Relaxed structures: CN

The crystal structure of CN was changed from Pnnm to zinc blende, WC type or wurtzite. The composition was held, and the atoms and the lattice relaxed within each structure's symmetry.

CN (Pnnm), relaxed in r2SCAN (VASP):
{"group": "Pnnm", "cell": {"a": 3.937, "b": 5.296, "c": 2.366}, "sites": [["C", "4g", 0.0493, 0.1458, 0], ["N", "4g", 0.2429, 0.1917, 0.5]]}

CN (Pnnm), relaxed in MS-PBEl (VASP):
{"group": "Pnnm", "cell": {"a": 3.943, "b": 5.313, "c": 2.377}, "sites": [["C", "4g", 0.0483, 0.1451, 0], ["N", "4g", 0.243, 0.1914, 0.5]]}

CN (F-43m), unstable to distortion according to a learned potential, relaxed in r2SCAN (VASP):
{"group": "F-43m", "cell": {"a": 3.69}, "sites": [["C", "4a", 0, 0, 0], ["N", "4d", 0.25, 0.25, 0.75]]}

CN (F-43m), unstable to distortion according to a learned potential, relaxed in PBEsol (VASP):
{"group": "F-43m", "cell": {"a": 3.633}, "sites": [["C", "4a", 0, 0, 0], ["N", "4d", 0.25, 0.25, 0.75]]}

CN (F-43m), unstable to distortion according to a learned potential, relaxed in MS-PBEl (VASP):
{"group": "F-43m", "cell": {"a": 3.681}, "sites": [["C", "4a", 0, 0, 0], ["N", "4d", 0.25, 0.25, 0.75]]}

CN (P-6m2), unstable to distortion according to a learned potential, relaxed in r2SCAN (VASP):
{"group": "P-6m2", "cell": {"a": 2.455, "c": 2.313}, "sites": [["C", "1a", 0, 0, 0], ["N", "1d", "1/3", "2/3", 0.5]]}

CN (P-6m2), unstable to distortion according to a learned potential, relaxed in PBEsol (VASP):
{"group": "P-6m2", "cell": {"a": 2.422, "c": 2.292}, "sites": [["C", "1a", 0, 0, 0], ["N", "1d", "1/3", "2/3", 0.5]]}

CN (P-6m2), unstable to distortion according to a learned potential, relaxed in MS-PBEl (VASP):
{"group": "P-6m2", "cell": {"a": 2.459, "c": 2.32}, "sites": [["C", "1a", 0, 0, 0], ["N", "1d", "1/3", "2/3", 0.5]]}

CN (P63mc), unstable to distortion according to a learned potential, relaxed in r2SCAN (VASP):
{"group": "P6_3mc", "cell": {"a": 2.657, "c": 4.236}, "sites": [["C", "2b", "1/3", "2/3", 0.0322], ["N", "2b", "1/3", "2/3", 0.3438]]}

CN (P63mc), unstable to distortion according to a learned potential, relaxed in PBEsol (VASP):
{"group": "P6_3mc", "cell": {"a": 2.619, "c": 4.162}, "sites": [["C", "2b", "1/3", "2/3", 0.0274], ["N", "2b", "1/3", "2/3", 0.3486]]}

CN (P63mc), unstable to distortion according to a learned potential, relaxed in MS-PBEl (VASP):
{"group": "P6_3mc", "cell": {"a": 2.657, "c": 4.193}, "sites": [["C", "2b", "1/3", "2/3", 0.0286], ["N", "2b", "1/3", "2/3", 0.3474]]}
